Relaxed surfaces of TeO2 (P3221)

Miller indices refer to the conventional cell with roughly a = 4.5 Å, c = 38.7 Å. A slab's termination, or an adsorbate's site, needn't be the most stable one. Unless it was free, the lattice is the bulk crystal's, which may come from another functional.

A (10-11) slab (90 O and 45 Te atoms), relaxed in r2SCAN+rVV10:
135
Lattice="4.4832 0 0 2.2416 38.9489 0 0 0 28.0465" pbc="T T F"
O 1.504 7.063 7.225
O 4.769 9.531 8.125
Te 4.55 7.358 8.243
O 3.46 0.265 8.939
O 4.617 5.331 8.944
O 4.977 34.05 8.969
O 1.301 11.949 9.054
O 1.766 28.836 9.102
Te 2.645 2.213 9.242
O 2.918 23.725 9.181
Te 2.505 30.781 9.301
Te 3.99 35.931 9.272
Te 3.735 25.656 9.371
Te 1.564 9.799 9.458
Te 4.8 20.53 9.631
O 5.767 36.546 9.633
O 4.451 2.692 9.663
O 5.208 31.348 9.671
O 4.833 14.456 9.831
O 2.959 21.066 9.844
O 1.935 26.185 9.759
O 1.034 7.92 9.939
O 2.382 3.943 10.247
Te 4.445 12.383 10.276
O 4.014 27.414 10.345
O 2.928 32.512 10.263
O 3.631 37.664 10.258
O 5.097 22.278 10.421
Te 4.189 4.605 10.58
Te 4.672 33.185 10.609
Te 5.4 38.392 10.6
O 1.254 16.939 10.656
Te 2.221 28.039 10.764
O 2.225 1.276 10.876
O 4.853 10.468 10.866
Te 3.292 22.965 10.872
O 3.667 35.002 10.908
O 3.356 6.464 10.963
O 4.183 24.786 11.034
O 2.997 29.932 10.958
Te 1.62 14.883 11.147
O 4.921 19.545 11.148
O 1.096 13.013 11.731
O 2.553 8.975 11.856
Te 4.512 17.406 12.026
Te 2.165 6.994 12.298
O 4.888 15.535 12.534
O 3.357 11.526 12.665
O 2.588 4.97 12.92
O 3.86 38.769 13.017
Te 3.843 9.566 13.134
O 3.856 28.472 13.118
O 2.915 33.586 13.08
Te 0.737 1.712 13.205
O 4.814 23.312 13.151
O 1.236 18.105 13.265
Te 4.691 30.379 13.327
Te 2.051 35.474 13.258
Te 5.698 25.205 13.39
O 2.611 14.063 13.522
Te 2.139 19.979 13.505
O 2.493 2.319 13.679
O 3.424 7.536 13.671
O 3.813 36.101 13.702
O 3.932 25.829 13.813
O 2.938 30.954 13.772
O 4.855 20.646 13.883
Te 2.118 12.08 14.023
O 0.371 3.514 14.163
O 6.173 37.28 14.234
O 1.571 27.008 14.345
O 5.179 32.155 14.274
O 3.424 16.623 14.375
O 2.493 21.84 14.367
Te 2.139 4.181 14.541
O 2.611 10.096 14.525
Te 2.449 32.73 14.72
Te 3.456 37.904 14.656
O 1.236 6.055 14.782
Te 5.22 22.448 14.842
Te 4.293 27.635 14.789
O 0.331 0.848 14.895
Te 3.843 14.593 14.913
O 6.098 34.637 14.928
O 1.618 24.34 15.029
O 5.157 29.523 14.966
O 2.588 19.19 15.127
O 3.357 12.634 15.382
O 4.888 8.625 15.512
Te 2.165 17.166 15.748
Te 4.512 6.754 16.021
O 2.553 15.185 16.191
O 1.096 11.147 16.316
O 0.438 4.615 16.899
Te 1.62 9.277 16.899
O 6.424 38.323 17.013
O 3.356 17.696 17.083
O 5.909 28.107 17.139
O 5.238 33.177 17.089
Te 3.292 1.195 17.174
O 4.853 13.692 17.181
O 2.225 22.883 17.171
Te 4.463 35.07 17.282
O 1.254 7.221 17.39
Te 3.159 24.717 17.446
Te 2.431 29.923 17.438
Te 4.189 19.555 17.466
O 0.614 1.881 17.625
O 6.256 35.695 17.702
Te 4.445 11.777 17.77
O 2.382 20.217 17.8
O 5.872 25.445 17.789
O 5.169 30.597 17.784
O 1.034 16.24 18.107
O 2.959 3.094 18.202
O 4.833 9.703 18.216
O 4.177 36.923 18.288
Te 0.317 3.63 18.416
O 4.451 21.468 18.383
O 3.526 26.562 18.414
O 2.967 31.761 18.376
Te 1.564 14.361 18.589
Te 4.746 32.328 18.745
Te 5.976 37.453 18.675
Te 2.645 21.947 18.805
Te 1.748 27.178 18.775
O 2.918 0.435 18.865
O 4.008 34.272 18.944
O 1.301 12.211 18.993
O 4.617 18.828 19.103
O 3.46 23.894 19.108
O 2.735 29.059 19.078
Te 4.55 16.801 19.804
O 4.769 14.629 19.922
O 1.504 17.097 20.821

A (0001) slab (30 O and 15 Te atoms), relaxed in r2SCAN+rVV10 with the first 33 atoms held:
45
Lattice="4.4832 0 0 -2.2416 3.8825 0 0 0 51.7775" pbc="T T F"
O 2.506 0.593 12.276
Te 0.769 0.164 12.954
O 0.261 1.883 13.634
O 1.609 0.197 14.864
Te 1.107 1.918 15.543
O -0.634 1.492 16.223
O 1.5 1.168 17.452
Te -0.242 0.748 18.133
O -0.74 2.467 18.811
O 0.607 0.785 20.048
Te 0.1 2.499 20.73
O 2.851 2.094 21.384
O 0.61 1.789 22.621
Te 2.341 1.384 23.275
O -1.635 3.097 23.957
O 1.502 1.415 25.194
Te 1.999 3.134 25.872
O -0.741 2.714 26.553
O 1.607 2.39 27.782
Te -1.134 1.965 28.462
O -0.632 3.686 29.141
O 2.503 1.999 30.371
Te -1.472 3.718 31.051
O 0.265 3.289 31.729
O 2.618 2.965 32.967
Te -0.128 2.547 33.648
O 2.629 0.366 34.302
O -0.997 2.46 35.54
Te 2.27 1.163 36.193
O 1.258 3.75 36.875
O 2.716 1.874 38.112
Te 3.956 0.584 38.79
O 0.48 3.167 39.471
O 3.764 0.037 7.064
Te 0.226 2.933 7.806
O 1.313 1.464 8.482
O 0.359 3.523 9.724
Te 2.106 1.383 10.362
O 0.376 0.942 11.038
O 3.487 1.308 40.701
Te 2.225 0.039 41.372
O 1.242 2.583 42.037
O 2.632 0.682 43.271
Te 1.514 3.081 43.969
O 0.214 2.125 44.744

A (01-12) slab (90 O and 45 Te atoms), relaxed in r2SCAN+rVV10 with the first 53 atoms held:
135
Lattice="4.4832 0 0 0 39.5251 0 0 0 27.4249" pbc="T T F"
Te 3.011 25.05 11.522
Te 0.1 32.979 11.513
O 1.502 37.569 11.698
O 2.851 33.699 11.781
O 0.61 34.973 11.837
O 3.744 31.103 11.92
Te 0.769 4.097 12.096
Te 2.341 35.693 12.105
O 2.506 4.846 12.383
O 1.244 8.745 12.448
O 1.609 2.231 12.503
O 0.377 6.123 12.459
O 0.475 11.383 12.517
O 1.266 14.034 12.576
O 0.48 16.686 12.636
Te 2.114 6.874 12.734
O 1.258 19.346 12.697
O 0.388 21.967 12.681
Te 1.107 28.007 13.101
O 0.607 32.647 13.326
O 3.849 28.757 13.385
O 0.261 26.142 13.51
O 1.5 30.026 13.461
Te 0.028 9.641 13.591
Te 1.715 12.301 13.649
Te 0.027 14.955 13.712
Te 4.241 30.776 13.739
Te 4.241 38.659 13.686
Te 1.715 17.609 13.776
Te 0.028 20.269 13.834
O 0.261 3.767 13.915
O 3.849 1.152 14.04
O 1.5 39.408 13.964
O 0.607 36.788 14.099
Te 1.107 1.902 14.324
O 0.388 7.943 14.744
O 1.258 10.564 14.728
Te 2.114 23.036 14.691
O 0.48 13.224 14.789
O 1.266 15.876 14.849
O 0.475 18.527 14.908
O 1.609 27.679 14.922
O 1.244 21.165 14.977
O 0.377 23.787 14.966
O 2.506 25.064 15.042
Te 0.769 25.813 15.329
Te 2.341 33.742 15.319
O 3.744 38.332 15.505
O 0.61 34.462 15.588
O 2.851 35.736 15.644
O 1.502 31.866 15.727
Te 3.011 4.86 15.903
Te 0.1 36.456 15.912
O 4.467 6.192 6.674
Te 2.56 31.968 7.623
O 0.991 32.833 7.74
O 1.921 30.134 8.02
Te 2.704 3.315 8.186
O 0.055 3.885 8.391
Te 4.347 5.97 8.427
O 3.551 1.368 8.472
O 2.462 5.27 8.591
O 3.473 8.149 8.616
O 2.49 10.767 8.875
O 3.494 13.339 8.934
O 2.482 15.938 8.939
O 3.254 18.576 9.001
Te 3.608 27.195 9.326
O 1.856 27.916 9.521
O 3.085 31.792 9.474
O 2.663 25.338 9.68
O 4.01 29.163 9.746
Te 2.228 8.792 9.771
Te 1.843 37.809 9.841
Te 3.857 11.453 9.938
Te 2.277 29.969 9.945
O 3.614 38.538 9.949
O 2.32 2.925 10.03
Te 3.8 16.772 9.953
Te 2.213 14.093 10.067
O 1.475 0.277 10.171
Te 3.241 1.055 10.292
O 2.766 35.979 10.272
Te 2.19 19.374 10.359
Te 4.478 22.377 10.899
O 2.646 7.187 10.968
O 3.413 9.81 11.016
O 3.436 15.171 11.137
O 3.551 20.393 11.071
O 2.677 22.982 11.063
O 2.757 12.498 11.184
O 3.982 26.834 11.163
O 2.65 17.73 11.263
O 0.315 24.28 11.292
O 0.315 5.63 16.133
O 2.65 12.179 16.162
O 2.757 17.412 16.241
O 3.982 3.076 16.262
O 3.436 14.739 16.288
O 2.677 6.928 16.362
O 3.551 9.517 16.354
O 3.413 20.1 16.409
Te 4.478 7.533 16.526
O 2.646 22.723 16.456
Te 2.19 10.536 17.066
Te 3.241 28.855 17.133
O 2.766 33.456 17.153
O 1.475 29.632 17.254
Te 2.213 15.816 17.357
O 2.32 26.985 17.395
Te 3.8 13.137 17.472
Te 3.857 18.457 17.487
O 3.614 30.897 17.476
Te 2.277 39.465 17.48
Te 1.843 31.626 17.584
O 4.01 0.747 17.678
O 2.663 4.572 17.745
Te 2.228 21.118 17.654
O 1.856 1.994 17.904
O 3.085 37.643 17.951
Te 3.608 2.715 18.099
O 3.254 11.333 18.424
O 2.482 13.972 18.486
O 3.494 16.57 18.491
O 2.49 19.143 18.549
O 3.473 21.76 18.809
O 2.462 24.64 18.834
Te 4.347 23.94 18.998
O 0.055 26.024 19.034
O 3.551 28.541 18.953
Te 2.704 26.595 19.239
O 1.921 39.301 19.405
O 0.991 36.601 19.685
Te 2.56 37.467 19.802
O 4.467 23.717 20.751

A (01-11) slab (90 O and 45 Te atoms), relaxed in r2SCAN+rVV10 with the first 75 atoms held:
135
Lattice="4.4832 0 0 -2.2416 38.9489 0 0 0 29.0308" pbc="T T F"
Te -1.134 26.678 11.319
O 2.503 24.782 11.544
O 2.722 11.8 11.554
O 1.607 27.396 11.675
Te 0.769 3.367 11.845
O 3.508 14.433 11.873
O -0.741 28.652 11.875
O -1.635 31.273 11.997
O 1.609 1.47 12.068
O 2.506 4.084 12.204
O 2.716 17.066 12.191
Te 1.999 29.371 12.225
O 0.377 5.348 12.404
Te -0.128 21.575 12.416
O -0.997 19.684 12.518
O 1.244 7.959 12.65
Te 2.114 6.068 12.752
O 2.618 22.295 12.763
Te 1.999 37.221 12.943
O 0.475 10.577 12.976
O 0.265 23.559 12.963
O -0.632 26.173 13.099
O -1.635 35.319 13.17
O 1.266 13.21 13.294
Te 3.011 24.276 13.322
O -0.741 37.94 13.292
O 3.849 0.247 13.492
O 0.261 2.861 13.623
O 0.48 15.843 13.614
Te 1.107 0.965 13.848
Te 0.028 8.738 13.875
O 1.258 18.484 13.934
Te 0.1 32.168 14.088
Te 1.715 11.38 14.192
O 0.388 21.094 14.174
O -0.74 30.261 14.31
O -1.632 32.858 14.425
Te 0.027 14.015 14.515
O 0.61 34.12 14.605
O 1.502 36.718 14.721
Te 1.715 16.65 14.838
O 0.388 6.936 14.856
Te 2.341 34.811 14.943
O 1.258 9.546 15.096
Te 0.028 19.292 15.156
Te 1.107 27.065 15.183
O 0.48 12.187 15.417
O 0.261 25.169 15.407
O -0.634 27.783 15.538
Te 3.011 3.754 15.708
O 1.266 14.82 15.736
O 1.5 29.039 15.738
O 3.851 1.857 15.931
O 0.607 31.66 15.86
O 0.265 4.471 16.068
O 0.475 17.453 16.054
Te -0.242 29.758 16.088
O 2.618 5.735 16.268
Te 2.114 21.962 16.279
O 1.244 20.071 16.381
O 3.486 8.346 16.513
Te -0.128 6.455 16.615
O 0.377 22.682 16.626
O 2.716 10.964 16.84
O 2.506 23.946 16.826
Te -0.242 37.608 16.806
O 1.609 26.56 16.963
O 0.607 35.706 17.034
O 3.508 13.597 17.158
Te 0.769 24.663 17.186
O 1.5 38.327 17.156
O 1.607 0.634 17.356
O 2.503 3.248 17.487
O 2.722 16.23 17.477
Te 3.349 1.352 17.711
O -0.034 5.9 6.616
Te 2.653 2.906 7.868
O 3.458 0.944 8.017
O 0.011 3.444 8.111
Te -0.158 5.511 8.339
O 2.43 4.825 8.439
O 3.457 7.675 8.73
Te -0.551 36.784 9.017
O 2.503 10.28 9.148
O 0.383 34.881 9.127
O 1.236 37.447 9.259
O 3.555 12.889 9.439
O -0.886 38.705 9.622
O 2.262 2.392 9.682
Te 3.139 0.499 9.814
O 2.629 15.533 9.756
Te 2.218 8.211 9.939
O -0.958 18.206 10.129
Te 2.371 31.727 10.197
Te -0.622 10.845 10.272
O 1.541 29.833 10.437
O 0.597 32.401 10.398
Te 2.286 13.513 10.641
O -1.674 33.648 10.713
O -0.909 36.241 10.805
Te -0.556 16.157 10.917
Te 0.071 34.375 10.917
O 2.637 6.548 11.012
O 3.412 9.156 11.236
Te 2.295 18.76 11.433
Te 2.295 9.27 17.598
O -1.071 18.874 17.795
O 2.637 21.482 18.019
Te -0.556 11.873 18.114
Te 2.313 32.604 18.114
O 1.333 30.738 18.226
O 0.568 33.33 18.318
Te 2.286 14.517 18.39
O -1.644 34.578 18.633
O -0.701 37.146 18.594
Te -0.622 17.185 18.759
Te 0.129 35.252 18.834
O 3.526 9.824 18.902
Te 2.218 19.819 19.092
Te -1.344 27.531 19.217
O 2.629 12.497 19.275
O 2.262 25.638 19.349
O 1.356 28.274 19.409
O 3.555 15.141 19.591
O -1.006 29.532 19.771
O 2.503 17.75 19.883
O 2.624 32.098 19.904
Te 1.691 30.195 20.014
O -1.026 20.355 20.301
O 2.43 23.205 20.591
Te -0.158 22.519 20.692
O 0.011 24.586 20.92
O -1.026 27.086 21.014
Te 2.653 25.124 21.162
O -0.034 22.13 22.415

A (01-14) slab (90 O and 45 Te atoms), relaxed in r2SCAN+rVV10 with the first 51 atoms held:
135
Lattice="4.4832 0 0 0 41.7507 0 0 0 25.1598" pbc="T T F"
Te 0.1 30.756 10.734
O 0.61 32.776 10.689
O 1.258 6.415 10.775
O 3.5 16.124 10.781
Te 2.341 33.533 10.822
O 2.851 31.513 10.867
O 2.722 13.497 11.206
O 0.261 41.335 11.215
O 0.388 3.841 11.269
O 3.851 24.723 11.449
O 3.744 28.986 11.477
O 3.508 10.879 11.63
Te 2.27 17.238 11.73
Te 4.241 36.737 11.835
O 3.849 38.787 11.815
O 0.265 22.173 12.043
O 1.5 37.525 11.972
Te 1.107 39.576 11.958
O 2.716 8.261 12.056
Te 4.356 20.116 12.068
Te 3.956 14.612 12.159
O 2.618 20.904 12.202
Te 3.011 22.962 12.189
O 3.486 5.655 12.469
Te 2.269 11.991 12.58
O 0.607 30.76 12.578
O 0.607 34.973 12.582
O 3.486 18.328 12.691
Te 3.011 1.021 12.97
O 2.618 3.079 12.958
Te 3.956 9.37 13.001
O 0.265 1.809 13.116
Te 4.356 3.867 13.091
O 2.716 15.721 13.104
Te 1.107 26.158 13.202
O 1.5 28.209 13.188
O 3.849 26.947 13.345
Te 4.241 28.996 13.325
Te 2.27 6.744 13.43
O 3.508 13.104 13.529
O 3.744 36.747 13.683
O 3.851 41.011 13.711
O 0.388 20.142 13.891
O 0.261 24.399 13.945
O 2.722 10.485 13.954
Te 2.341 32.2 14.338
O 2.851 34.22 14.293
O 3.5 7.859 14.379
O 1.258 17.568 14.385
Te 0.1 34.977 14.426
O 0.61 32.958 14.471
Te 2.495 29.181 7.095
O 0.949 30.09 7.062
O 2.381 2.157 7.272
O 1.16 14.688 7.292
O 3.016 39.146 7.439
O 0.283 12.122 7.741
O 1.082 22.837 7.864
O 1.819 27.481 7.854
O 3.279 36.059 8.044
O 1.243 9.56 8.153
O 0.788 19.595 8.295
Te 1.546 35.266 8.287
Te 0.077 15.775 8.422
Te 2.537 18.924 8.427
O 0.282 6.986 8.532
O 1.12 37.235 8.476
Te 1.62 13.112 8.591
O 2.979 20.806 8.688
O 1.227 4.34 8.765
Te 2.927 37.988 8.784
O 1.399 16.937 8.918
O 3.045 29.347 8.947
Te 2.232 2.317 9.026
O 2.69 33.583 8.96
Te 4.461 10.521 9.152
Te 1.237 21.646 9.177
O 0.361 1.599 9.315
Te 0.644 41.392 9.312
Te 1.632 7.898 9.444
O 2.462 0.247 9.46
Te 3.556 24.887 9.574
O 0.476 14.327 9.663
O 1.784 25.574 9.725
O 3.945 26.841 9.671
Te 0.018 5.236 9.795
Te 2.204 27.685 9.766
O 1.196 11.74 10.043
O 1.546 39.519 10.109
O 1.346 35.286 10.191
O 2.762 18.688 10.289
O 2.588 22.929 10.275
O 0.51 9.098 10.507
O 0.51 14.884 14.653
O 2.588 1.053 14.885
O 2.762 5.295 14.871
O 1.346 30.447 14.969
O 1.196 12.243 15.116
O 1.546 26.215 15.05
Te 0.018 18.747 15.364
Te 2.204 38.049 15.394
O 1.784 40.159 15.435
O 0.476 9.656 15.497
O 3.945 38.892 15.489
Te 3.556 40.847 15.586
Te 1.632 16.085 15.716
O 2.462 23.735 15.7
O 0.361 22.383 15.845
Te 0.644 24.341 15.848
Te 1.237 2.337 15.983
Te 4.461 13.462 16.008
Te 2.232 21.666 16.133
O 1.399 7.046 16.242
O 2.69 32.15 16.199
O 3.045 36.387 16.213
O 1.227 19.643 16.395
Te 2.927 27.746 16.376
O 2.979 3.177 16.472
Te 1.62 10.87 16.569
O 0.282 16.997 16.628
Te 2.537 5.058 16.733
Te 0.077 8.208 16.738
O 1.12 28.499 16.684
O 0.788 4.388 16.864
Te 1.546 30.467 16.872
O 1.243 14.422 17.007
O 3.279 29.674 17.116
O 1.082 1.145 17.296
O 1.819 38.253 17.306
O 0.283 11.861 17.419
O 3.016 26.587 17.721
O 1.16 9.295 17.868
O 2.381 21.825 17.887
O 0.949 35.644 18.097
Te 2.495 36.552 18.065

A (10-10) slab (90 O and 45 Te atoms), relaxed in r2SCAN+rVV10 with the first 72 atoms held:
135
Lattice="4.4832 0 0 0 38.7549 0 0 0 28.7342" pbc="T T F"
Te 2.269 12.918 11.379
Te 0.769 2.59 11.543
O 3.5 8.413 11.512
O 1.609 0.68 11.576
O 2.629 19.996 11.745
O 2.506 3.268 11.972
Te 3.956 15.508 11.963
O 2.722 11.009 12.094
Te 4.241 36.165 12.127
O 0.607 34.25 12.164
O 0.377 4.505 12.297
Te 2.27 18.105 12.542
O 1.5 36.846 12.547
Te 2.114 5.187 12.714
O 3.508 13.598 12.674
O 1.244 7.078 12.801
O 1.502 29.104 12.794
Te 2.341 31.023 12.763
O 3.849 38.075 12.871
O 0.61 31.677 13.168
Te 1.107 0 13.297
O 0.261 1.909 13.262
O 2.716 16.186 13.253
Te 3.349 25.837 13.344
O 0.475 9.651 13.387
O 2.503 23.928 13.378
O 2.851 32.915 13.473
O 3.486 18.759 13.839
O 1.607 26.516 13.769
O 3.744 35.487 13.846
Te 4.356 20.65 13.926
Te 0.1 33.568 13.877
O 1.266 12.239 13.966
Te 0.028 7.732 14.098
O 3.742 27.746 14.093
O 2.618 21.332 14.343
O 0.48 14.827 14.546
Te 1.999 28.426 14.513
O 2.848 30.341 14.476
Te 1.715 10.329 14.677
O 0.265 22.569 14.668
O 0.388 5.84 14.895
O 1.258 17.423 15.129
Te 3.011 23.247 15.097
O 3.851 25.157 15.065
Te 0.027 12.918 15.261
Te 3.011 2.59 15.426
O 1.258 8.413 15.394
O 3.851 0.68 15.458
O 0.388 19.996 15.628
Te 1.715 15.508 15.846
O 0.265 3.268 15.855
O 0.48 11.009 15.977
O 2.848 34.25 16.047
Te 1.999 36.165 16.01
O 2.618 4.505 16.18
Te 0.028 18.105 16.425
O 3.742 36.846 16.43
Te 4.356 5.187 16.597
O 1.266 13.598 16.557
Te 0.1 31.023 16.645
O 3.486 7.078 16.684
O 3.744 29.104 16.677
O 1.607 38.075 16.754
O 2.503 1.909 17.145
O 0.475 16.186 17.136
O 2.851 31.677 17.05
Te 3.349 0 17.179
Te 1.107 25.837 17.226
O 2.716 9.651 17.27
O 0.261 23.928 17.261
O 0.61 32.915 17.355
O 4.446 5.655 6.663
O 3.463 0.566 7.48
Te 2.67 2.609 7.559
O 0.012 3.062 7.898
O 2.66 34.188 8.064
Te 1.73 36.174 8.157
O 2.423 4.406 8.36
Te 4.3 5.164 8.358
O 3.514 36.746 8.486
O 3.954 29.013 8.765
Te 0.188 31.032 8.76
O 3.424 7.15 8.862
O 1.383 37.966 8.976
O 2.895 31.574 9.094
Te 3.161 0 9.228
O 2.265 1.834 9.296
O 0.612 23.91 9.378
Te 1.396 25.922 9.367
O 2.559 9.699 9.547
O 0.613 32.815 9.552
O 4.085 26.426 9.713
Te 2.348 33.582 9.801
O 1.371 35.385 9.877
O 3.484 12.298 10.085
Te 2.478 20.823 10.097
Te 2.257 7.665 10.178
O 1.69 27.725 10.171
O 0.648 21.291 10.272
Te 4.385 28.457 10.51
O 0.683 30.314 10.501
Te 3.874 10.28 10.742
O 2.7 14.896 10.689
O 2.788 22.602 10.752
O 2.651 5.843 11.046
Te 0.987 23.385 11.138
O 1.849 25.178 11.12
O 3.506 17.498 11.237
O 3.834 26.548 17.577
O 1.21 18.784 17.709
Te 2.354 33.567 17.748
O 1.542 35.482 17.74
Te 2.26 7.894 17.829
O 3.494 12.156 17.804
Te 2.092 20.673 17.944
O 1.481 27.766 17.995
O 0.329 21.397 18.237
O 2.79 14.815 18.273
Te 4.199 28.421 18.379
O 0.557 30.336 18.371
Te 3.905 10.406 18.662
O 2.446 22.645 18.654
O 3.394 17.453 18.941
Te 0.672 23.273 19.004
O 1.507 25.199 18.972
Te 2.326 13.064 19.098
O 3.449 8.27 19.224
Te 3.949 15.682 19.626
O 2.521 20.086 19.643
O 2.599 10.929 19.854
O 3.673 13.527 20.278
Te 2.404 18.205 20.56
O 2.633 16.019 20.896
O 3.84 18.567 21.557

A (0001) slab (30 O and 15 Te atoms), relaxed in r2SCAN+rVV10 with the first 33 atoms held:
45
Lattice="4.4832 0 0 -2.2416 3.8825 0 0 0 51.7854" pbc="T T F"
O 0.607 0.785 12.314
Te 0.1 2.499 12.996
O 2.851 2.094 13.65
O 0.61 1.789 14.888
Te 2.341 1.384 15.541
O -1.635 3.097 16.223
O 1.502 1.415 17.46
Te 1.999 3.134 18.138
O -0.741 2.714 18.819
O 1.607 2.39 20.048
Te -1.134 1.965 20.728
O -0.632 3.686 21.407
O 2.503 1.999 22.637
Te -1.472 3.718 23.317
O 0.265 3.289 23.995
O 2.618 2.965 25.233
Te -0.128 2.547 25.915
O 2.629 0.366 26.568
O -0.997 2.46 27.806
Te 2.27 1.163 28.459
O 1.258 3.75 29.141
O 2.716 1.874 30.379
Te 3.956 0.584 31.057
O 0.48 3.167 31.737
O 3.508 1.295 32.967
Te 2.269 0 33.646
O 1.266 2.587 34.326
O 2.722 0.715 35.555
Te 1.715 3.299 36.236
O 0.475 2.008 36.914
O 3.5 0.133 38.151
Te 0.028 2.719 38.833
O 1.244 1.422 39.486
O 1.387 0.026 7.037
Te 1.205 1.63 7.811
O -0.644 1.394 8.504
O 1.496 1.15 9.745
Te -0.295 0.731 10.406
O -0.76 2.456 11.075
O 0.405 3.526 40.731
Te 2.17 1.356 41.371
O 0.386 0.938 42.036
O 2.521 0.712 43.285
Te 0.676 0.473 43.977
O 0.486 2.08 44.741

A (01-13) slab (90 O and 45 Te atoms), relaxed in r2SCAN+rVV10 with the first 65 atoms held:
135
Lattice="4.4832 0 0 -2.2416 40.4673 0 0 0 28.3031" pbc="T T F"
O 3.508 13.395 11.478
O 2.503 1.253 11.687
O 2.722 10.749 11.668
O 3.5 8.096 11.857
Te -0.242 37.085 11.895
O 2.629 5.488 12.12
O 0.607 31.066 12.103
O 1.5 37.858 12.101
O -0.634 39.129 12.058
Te 1.107 26.426 12.315
Te 1.107 39.902 12.27
O 0.388 20.373 12.465
O -0.634 27.2 12.527
O 1.5 28.47 12.483
O 0.607 35.262 12.482
O 1.258 17.765 12.728
Te -0.242 29.243 12.69
O 0.48 15.111 12.917
O 0.261 24.608 12.898
O 1.266 12.466 13.107
O 0.475 9.82 13.297
O 1.244 7.188 13.476
Te 0.769 2.527 13.563
O 0.377 4.578 13.734
O -0.74 36.931 13.737
O 2.506 3.3 13.779
Te 0.028 18.791 13.773
Te 2.114 5.352 13.938
Te 1.715 16.137 13.966
Te 2.341 32.344 13.984
O 1.609 0.707 14.145
O -1.632 34.359 14.119
Te 0.027 13.489 14.152
O 1.609 26.271 14.159
O 0.61 33.086 14.184
Te 1.715 10.841 14.338
Te 0.1 35.102 14.319
Te 2.114 21.627 14.365
Te 0.028 8.187 14.531
O 2.506 23.678 14.524
O 0.377 22.4 14.569
O 1.502 30.515 14.566
Te 0.769 24.451 14.74
O 1.244 19.79 14.827
O 0.475 17.158 15.006
O 1.266 14.513 15.196
O 0.261 2.37 15.406
O 0.48 11.867 15.386
O 1.258 9.213 15.575
Te 1.999 38.203 15.613
O 0.388 6.605 15.838
O -1.635 32.184 15.821
O -0.741 38.975 15.82
O 1.607 40.246 15.776
Te 1.107 0.552 15.988
Te -1.134 27.544 16.033
O 2.629 21.491 16.183
O 1.607 28.317 16.245
O -0.741 29.588 16.202
O -1.635 36.379 16.2
O -0.983 18.883 16.446
Te 1.999 30.36 16.408
O 2.722 16.229 16.635
O 2.503 25.725 16.616
O 3.508 13.583 16.825
O 0.159 4.083 7.935
O 2.378 29.327 8.282
O 2.208 26.149 8.442
Te -0.509 25.423 8.481
O 2.959 23.573 8.956
O -0.136 27.325 8.986
O 3.369 16.678 9.129
O 2.602 14.051 9.226
O 3.553 11.415 9.392
O -1.814 34.917 9.432
Te 2.534 28.003 9.461
O 2.601 8.788 9.588
Te 0.027 4.037 9.7
O 3.538 6.151 9.688
Te 2.914 1.345 9.803
O 0.252 1.959 9.905
O 2.643 3.326 9.925
Te -0.6 14.945 10.237
Te 0.262 31.281 10.21
O -1.545 31.941 10.23
Te 2.281 12.279 10.445
Te 2.239 17.558 10.371
O -0.228 25.134 10.379
O 1.546 39.976 10.448
O 0.664 33.2 10.481
Te 3.911 9.623 10.607
Te 0.08 20.626 10.634
O 2.797 21.316 10.635
Te 2.298 6.953 10.746
O 0.479 22.557 10.788
Te -1.262 23.443 10.819
O -0.671 29.38 10.81
Te 2.482 33.844 10.829
O -0.951 18.694 11.02
O 2.685 16 11.436
O 2.685 10.978 16.867
O 3.532 8.284 17.283
Te 3.221 3.536 17.484
O 0.479 4.421 17.515
Te 0.241 33.601 17.474
O 1.57 38.066 17.493
Te 2.298 20.026 17.557
O 2.797 5.662 17.668
Te 0.08 6.352 17.669
Te -0.572 17.355 17.696
O -1.578 34.246 17.822
O 4.255 1.844 17.924
Te 2.239 9.42 17.933
Te 2.281 14.699 17.858
O -0.696 27.47 17.856
Te -0.6 12.033 18.066
O 0.697 35.505 18.073
Te -1.98 36.165 18.093
O 2.643 23.653 18.378
O 0.252 25.019 18.398
Te 2.914 25.634 18.5
O -0.946 20.828 18.615
Te 0.027 22.941 18.603
O 2.601 18.19 18.715
Te 0.293 39.442 18.843
O 3.553 15.563 18.911
O 0.427 32.529 18.871
O 2.602 12.927 19.078
O 3.369 10.3 19.174
O 2.959 3.405 19.347
O 2.106 40.12 19.317
Te 3.975 1.555 19.822
O 2.208 0.829 19.861
O 0.136 38.118 20.021
O 0.159 22.895 20.368
